Relaxed crystal structures

Cu3Hf3S8 (R-3m), relaxed in r2SCAN+rVV10:
{"group": "R-3m", "cell": {"a": 7.278, "c": 17.569}, "sites": [["Cu", "3a", 0, 0, 0], ["Cu", "6c", 0, 0, 0.3823], ["Hf", "9d", 0.5, 0, 0.5], ["S", "6c", 0, 0, 0.2496], ["S", "18h", 0.1603, 0.8397, 0.0836]]}

Cu9S5 (R-3m), relaxed in r2SCAN+rVV10:
{"group": "R-3m", "cell": {"a": 3.84, "c": 47.692}, "sites": [["Cu", "3a", 0, 0, 0], ["Cu", "6c", 0, 0, 0.1481], ["Cu", "6c", 0, 0, 0.2516], ["Cu", "6c", 0, 0, 0.3626], ["Cu", "6c", 0, 0, 0.449], ["S", "3b", 0, 0, 0.5], ["S", "6c", 0, 0, 0.0997], ["S", "6c", 0, 0, 0.2987]]}

CuNb2S4 (P3m1), relaxed in r2SCAN+rVV10:
{"group": "P3m1", "cell": {"a": 3.367, "c": 12.651}, "sites": [["Cu", "1a", 0, 0, 0], ["Nb", "1a", 0, 0, 0.2254], ["Nb", "1b", "1/3", "2/3", 0.7044], ["S", "1a", 0, 0, 0.5852], ["S", "1a", 0, 0, 0.8277], ["S", "1b", "1/3", "2/3", 0.0985], ["S", "1b", "1/3", "2/3", 0.3455]]}

Cu3FeS8 (R-3), relaxed in r2SCAN+rVV10:
{"group": "R-3", "cell": {"a": 7.973, "c": 9.874}, "sites": [["Cu", "9d", 0.5, 0, 0.5], ["Fe", "3b", 0, 0, 0.5], ["S", "6c", 0, 0, 0.1019], ["S", "18f", 0.0282, 0.2536, 0.3733]]}
